Relaxed surfaces of CrZn7Sn3GaN11O (Pmn21)

Miller indices refer to the conventional cell with roughly a = 6.6 Å, b = 17.0 Å, c = 5.3 Å. A slab's termination, or an adsorbate's site, needn't be the most stable one. Unless it was free, the lattice is the bulk crystal's, which may come from another functional.

A (010) slab (2 Cr, 2 Ga, 22 N, 2 O, 6 Sn and 14 Zn atoms), relaxed in r2SCAN with the first 16 atoms held:
48
Lattice="5.3455 0 0 0 6.5731 0 0 0 29.3456" pbc="T T F"
Zn 2.724 1.585 12.907
Zn 2.724 4.988 12.907
N 4.725 1.703 13.004
N 4.725 4.87 13.004
Ga 5.295 3.287 13.927
Sn 0.008 0 13.966
N 2.071 0 13.98
O 1.927 3.287 13.988
N 4.742 3.287 15.766
Sn 2.694 0 15.943
Sn 2.711 3.287 15.901
N 4.745 0 15.953
N 2.007 1.66 16.901
Zn 5.336 1.703 16.891
N 2.007 4.913 16.901
Zn 5.336 4.87 16.891
N 4.689 1.625 7.103
N 4.689 4.948 7.103
Zn 2.813 1.608 7.469
Zn 2.813 4.965 7.469
Sn 0.005 3.287 8.031
Sn 0.024 0 8.058
N 2.053 3.287 8.123
N 2.053 0 8.273
O 4.599 0 10.047
N 4.749 3.287 10.046
Ga 2.639 0 10.141
Sn 2.692 3.287 10.129
N 2.04 1.576 11.042
N 2.04 4.997 11.042
Zn 0.031 1.694 11.113
Zn 0.031 4.879 11.113
Zn 2.617 1.665 18.839
N 4.67 1.822 18.817
N 4.67 4.751 18.817
Zn 2.617 4.908 18.839
Zn 5.32 0 19.536
N 1.615 3.287 19.63
Cr 5.251 3.287 19.601
N 2.007 0 19.732
N 4.644 3.287 21.302
Cr 2.603 0 21.455
N 4.38 0 21.475
Zn 2.628 3.287 21.54
Zn 0.069 1.587 21.914
Zn 0.069 4.986 21.914
N 1.986 1.451 22.125
N 1.986 5.122 22.125

A (010) slab (2 Cr, 2 Ga, 22 N, 2 O, 6 Sn and 14 Zn atoms), relaxed in r2SCAN:
48
Lattice="5.3455 0 0 0 6.5731 0 0 0 29.4864" pbc="T T F"
N 4.718 1.724 7.225
N 4.718 4.849 7.225
Zn 2.848 1.63 7.452
Zn 2.848 4.943 7.452
Sn 5.312 0 8.096
Ga 5.269 3.287 8.116
N 2.029 0 8.181
O 1.93 3.287 8.237
N 4.751 3.287 10.014
Sn 2.696 0 10.182
N 4.741 0 10.156
Sn 2.732 3.287 10.2
N 1.992 1.649 11.139
Zn 5.321 1.687 11.103
N 1.992 4.924 11.139
Zn 5.321 4.886 11.103
N 4.665 1.821 13.043
N 4.665 4.752 13.043
Zn 2.622 1.672 13.071
Zn 2.622 4.901 13.071
Zn 5.268 0 13.808
Cr 5.253 3.287 13.839
N 1.638 3.287 13.852
N 1.969 0 13.997
N 4.642 3.287 15.489
Cr 2.58 0 15.647
N 4.311 0 15.634
Zn 2.595 3.287 15.678
N 1.992 1.466 16.443
Zn 5.295 1.615 16.415
Zn 5.295 4.958 16.415
N 1.992 5.107 16.443
N 4.664 1.638 18.347
N 4.664 4.935 18.347
Zn 2.648 1.599 18.384
Zn 2.648 4.974 18.384
Sn 0.06 0 19.286
Sn 0.024 3.287 19.304
N 2.068 3.287 19.33
N 2.079 0 19.472
O 4.602 0 21.249
N 4.702 3.287 21.306
Ga 2.596 0 21.371
Sn 2.639 3.287 21.391
Zn 0.175 1.657 22.035
Zn 0.175 4.916 22.035
N 2.045 1.562 22.261
N 2.045 5.011 22.261

A (120) slab (4 Cr, 4 Ga, 44 N, 4 O, 12 Sn and 28 Zn atoms), relaxed in r2SCAN:
96
Lattice="5.3455 0 0 0 21.4732 0 0 0 24.9391" pbc="T T F"
O 1.907 15.203 7.208
N 1.996 11.807 7.396
Ga 0.081 15.293 7.456
N 4.736 16.974 7.724
Zn 0.173 11.931 7.888
Zn 2.85 16.789 7.92
Sn 2.685 13.511 8.139
N 4.715 13.724 8.116
N 1.941 8.651 8.327
Zn 0.051 8.896 8.539
Zn 2.656 10.459 8.622
N 1.96 5.898 8.692
N 2.078 2.475 8.811
Zn 0.05 5.843 8.761
Sn 0.094 2.417 8.85
N 4.607 10.604 9.01
Cr 2.577 7.386 9.235
N 4.367 7.394 9.199
N 1.996 20.55 9.175
Zn 2.645 4.249 9.536
N 4.653 4.177 9.512
Zn 0.158 20.567 9.601
Sn 0.006 17.33 9.668
N 2.064 17.268 9.66
Sn 2.638 0.806 9.922
N 4.701 0.884 9.954
N 2.019 13.906 10.094
Zn 5.343 13.9 10.178
Zn 2.738 19.106 10.162
N 4.687 19.054 10.522
N 1.57 10.802 10.633
Cr 5.219 10.829 10.691
Sn 2.689 15.675 10.848
N 1.99 7.632 10.94
N 4.744 15.714 10.853
Zn 5.31 7.72 11.068
Zn 2.6 12.413 11.331
N 4.64 12.377 11.296
N 2.045 4.313 11.505
Sn 0.016 4.393 11.477
Zn 2.58 9.364 11.721
N 4.625 9.515 11.692
Zn 0.034 1.023 11.94
N 2.029 1.151 11.912
Zn 2.628 6.169 12.133
N 4.656 6.165 12.188
Ga 5.271 19.293 12.349
O 1.886 19.266 12.39
O 4.559 2.867 12.549
Ga 2.598 2.84 12.59
N 1.983 15.968 12.751
Zn 5.301 15.964 12.806
N 4.701 20.982 13.027
Zn 2.707 21.11 12.999
N 1.952 12.617 13.248
Zn 5.252 12.769 13.218
N 4.718 17.82 13.434
Sn 2.689 17.74 13.462
Zn 5.272 9.719 13.608
N 1.967 9.756 13.643
Zn 2.637 14.413 13.871
N 4.662 14.501 13.999
N 2.071 6.419 14.087
Sn 0.016 6.458 14.091
Cr 2.546 11.304 14.248
N 4.242 11.331 14.306
N 2.014 3.078 14.417
Zn 0.065 3.027 14.777
Zn 2.67 8.233 14.762
N 4.692 8.227 14.845
N 2.028 21.249 14.985
Sn 5.311 21.327 15.017
Zn 2.83 1.566 15.338
Sn 2.679 4.803 15.271
N 4.736 4.865 15.279
Zn 5.318 17.884 15.403
N 1.98 17.956 15.428
N 1.694 14.739 15.74
Cr 5.25 14.747 15.704
N 4.668 1.583 15.764
N 1.935 11.529 15.929
Sn 2.766 19.716 16.089
N 4.751 19.658 16.129
N 4.632 16.235 16.247
Zn 2.723 16.29 16.178
Zn 5.329 11.674 16.317
Zn 2.724 13.236 16.4
N 4.614 13.482 16.612
N 2.043 8.409 16.823
Sn 0.012 8.622 16.8
Zn 0.177 5.344 17.019
Zn 2.846 10.202 17.051
N 2.064 5.159 17.215
Ga 2.754 6.84 17.483
N 4.669 10.326 17.543
O 4.58 6.93 17.731

A (130) slab (6 Cr, 6 Ga, 66 N, 6 O, 18 Sn and 42 Zn atoms), relaxed in r2SCAN with the first 71 atoms held:
144
Lattice="5.3455 0 0 0 26.0216 0 0 0 28.6886" pbc="T T F"
N 2.069 11.848 11.442
Zn 5.28 20.533 11.429
N 2.071 3.145 11.476
Sn 0.008 3.154 11.465
Zn 2.663 13.782 11.622
N 4.68 13.821 11.643
N 1.983 20.416 11.565
Zn 2.724 5.046 11.697
N 4.725 5.072 11.848
Zn 2.632 22.296 11.953
N 4.676 22.41 12.038
Zn 5.305 17.606 12.364
Zn 0.051 8.693 12.498
N 2.052 8.846 12.501
N 2.003 17.707 12.464
N 2.007 26.002 12.606
Zn 5.336 25.976 12.57
Ga 2.622 10.648 12.835
O 4.599 10.688 12.789
Cr 2.591 19.34 12.814
N 4.318 19.346 12.807
Sn 2.694 1.864 12.964
N 4.745 1.857 12.971
N 2.072 14.461 13.444
Sn 0.021 14.454 13.452
O 1.927 5.63 13.626
Ga 5.295 5.67 13.58
N 1.645 22.993 13.608
Cr 5.264 22.999 13.601
N 4.68 16.337 13.809
Zn 2.663 16.363 13.845
N 4.725 7.472 13.914
Zn 2.724 7.625 13.917
N 4.676 24.633 13.952
Zn 2.632 24.733 14.052
N 2.003 19.93 14.377
Zn 5.305 20.043 14.462
N 2.052 11.246 14.568
Zn 0.051 11.272 14.719
N 2.007 2.497 14.773
Zn 5.336 2.536 14.793
N 4.744 13.173 14.94
N 4.656 21.924 14.85
N 4.742 4.47 14.973
Sn 2.681 13.164 14.95
Zn 2.607 21.807 14.987
Sn 2.711 4.382 15.076
Sn 0.038 16.917 15.628
N 2.069 16.829 15.731
Zn 5.28 25.514 15.718
Sn 0.008 8.135 15.754
N 2.071 8.126 15.764
Zn 2.663 18.763 15.911
N 4.68 18.803 15.931
N 1.983 25.397 15.854
Zn 2.724 10.027 15.985
N 4.725 10.053 16.136
Zn 2.632 1.256 16.242
N 4.676 1.37 16.327
Zn 5.305 22.587 16.653
Zn 0.051 13.674 16.787
N 2.052 13.827 16.79
N 2.003 22.688 16.752
Zn 5.336 4.936 16.859
N 2.007 4.962 16.895
Ga 2.622 15.629 17.124
O 4.599 15.669 17.078
Cr 2.591 24.321 17.103
N 4.318 24.328 17.096
Sn 2.694 6.845 17.253
N 4.745 6.839 17.26
N 1.942 15.56 7.416
Zn 0.054 15.892 7.573
N 4.608 17.639 7.799
Zn 2.729 17.28 7.886
Zn 0.051 12.865 8.432
N 1.972 12.891 8.358
N 4.375 14.485 8.485
Cr 2.586 14.464 8.556
Sn 0.11 9.462 9.209
N 2.095 9.512 9.19
N 1.679 18.195 9.25
Cr 5.254 18.207 9.29
O 1.915 0.626 9.482
N 4.674 11.338 9.479
Zn 2.659 11.405 9.503
N 4.739 2.447 9.623
Ga 0.086 0.748 9.666
N 4.64 19.725 9.721
Zn 2.852 2.326 9.865
Zn 2.723 19.68 9.926
N 2.037 15.045 10.183
N 2.05 6.225 10.312
Zn 5.335 15.18 10.272
N 2.051 23.348 10.368
Zn 0.191 6.336 10.62
Sn 2.656 8.09 10.625
N 4.725 8.185 10.609
N 4.684 17.034 10.562
N 4.721 25.367 10.629
Zn 2.647 16.879 10.723
Zn 0.195 23.565 10.7
Sn 2.682 25.186 10.765
Sn 0.042 11.933 11.357
Sn 0.026 19.5 17.734
N 2.087 19.466 17.749
Cr 5.269 1.956 17.923
O 1.944 10.622 17.949
Ga 5.314 10.694 17.865
N 1.719 1.943 17.975
N 4.665 3.541 18.127
Zn 2.754 3.553 18.053
Zn 2.695 21.375 18.118
Zn 2.742 12.592 18.201
N 4.717 21.376 18.171
N 4.743 12.467 18.25
N 1.98 24.855 18.696
Zn 0.138 7.706 18.844
N 2.027 16.251 18.832
Zn 2.754 0.604 18.918
Zn 5.343 25.06 18.988
N 4.64 0.894 19.069
N 2.028 7.472 19.071
Zn 0.059 16.287 19.099
N 4.748 18.191 19.229
N 4.743 9.461 19.305
Sn 2.692 18.13 19.25
Sn 2.708 9.321 19.442
Sn 0.038 22.135 20.016
Zn 2.882 23.731 20.033
N 2.063 13.183 20.102
Sn 0 13.295 20.102
Zn 2.858 15.011 20.081
N 2.069 21.934 20.1
N 4.703 15.136 20.459
N 4.713 23.947 20.457
Zn 0.131 10.241 20.948
Zn 0.195 18.972 20.85
N 2.079 18.83 21.094
Ga 2.78 20.527 21.055
N 2.016 10.013 21.239
O 4.605 20.661 21.268
Sn 2.807 11.852 21.446
N 4.787 11.931 21.601

A (110) slab (4 Cr, 4 Ga, 44 N, 4 O, 12 Sn and 28 Zn atoms), relaxed in r2SCAN with the first 35 atoms held:
96
Lattice="5.3455 0 0 0 18.2066 0 0 0 26.8374" pbc="T T F"
N 1.645 4.386 11.305
Cr 5.264 4.395 11.301
Zn 2.663 17.776 11.343
N 4.68 17.802 11.379
N 2.007 7.512 11.838
Zn 5.336 7.506 11.795
N 4.656 2.857 11.896
Zn 2.607 2.69 11.961
Sn 0.008 10.849 12.327
N 2.071 10.836 12.332
N 4.676 5.67 12.38
Zn 2.632 5.712 12.515
N 2.052 14.152 12.746
Zn 0.051 14.104 12.892
Sn 2.694 9.005 13.041
N 4.745 8.996 13.044
Sn 0.021 17.508 13.273
N 2.072 17.516 13.27
Zn 2.724 12.409 13.422
N 4.725 12.36 13.568
Zn 5.305 2.594 13.798
N 2.003 2.635 13.934
Sn 2.681 15.664 13.987
N 4.744 15.676 13.982
N 1.983 5.448 14.418
Zn 5.28 5.616 14.353
Zn 2.663 0.8 14.519
N 4.68 0.794 14.475
N 2.007 8.711 14.935
Cr 2.591 3.911 15.013
N 4.318 3.92 15.009
Zn 5.336 8.736 14.971
O 1.927 12.015 15.4
Ga 5.295 12.072 15.378
Zn 2.632 6.924 15.646
Sn 5.341 15.13 6.861
N 2.028 15.162 7.108
N 4.752 13.342 7.805
Zn 0.04 0.175 8.022
N 1.958 0.281 7.992
Sn 2.783 13.543 7.996
N 4.67 16.566 8.257
Zn 2.662 16.678 8.315
N 1.97 3.042 8.425
N 2.02 6.358 8.581
Zn 0.072 3.195 8.663
Cr 2.596 1.563 8.924
N 4.383 1.576 8.866
Zn 0.181 6.317 9.029
Zn 2.657 4.672 9.323
O 1.91 9.628 9.4
N 4.645 4.683 9.644
Ga 0.089 9.609 9.588
Zn 0.073 12.866 9.617
Sn 2.664 7.745 9.844
N 4.702 7.948 9.821
N 2.054 12.973 9.804
N 2.066 16.13 10.234
Sn 0.023 16.257 10.185
N 4.721 11.146 10.354
Zn 2.717 11.21 10.445
N 2.028 1.315 10.632
Zn 0.005 1.366 10.747
O 4.595 14.47 10.891
Ga 2.624 14.45 10.963
N 4.692 6.992 15.684
Zn 0.032 15.267 15.869
N 2.042 15.376 15.913
N 4.744 10.358 16.047
Sn 2.714 10.248 16.085
N 2.02 0.338 16.375
Sn 5.336 0.529 16.459
N 4.738 13.487 16.536
Zn 2.75 13.666 16.604
N 1.964 3.617 16.661
Zn 5.314 3.625 16.974
O 4.561 16.884 17.034
Ga 2.585 16.862 17.071
Zn 2.805 1.915 17.246
Cr 5.26 6.745 17.393
N 1.71 6.72 17.485
N 4.65 1.948 17.682
Zn 2.733 5.077 17.675
N 4.632 5.269 17.887
N 1.999 9.946 18.027
Zn 5.331 9.866 17.976
N 4.637 8.036 18.318
Zn 2.725 8.124 18.303
N 2.064 13.272 18.549
Sn 5.332 13.276 18.542
N 1.939 16.561 18.804
Zn 0.103 16.277 18.889
N 4.768 11.374 19.162
Sn 2.78 11.468 19.162
Zn 2.833 15.019 19.339
N 4.66 14.763 19.704
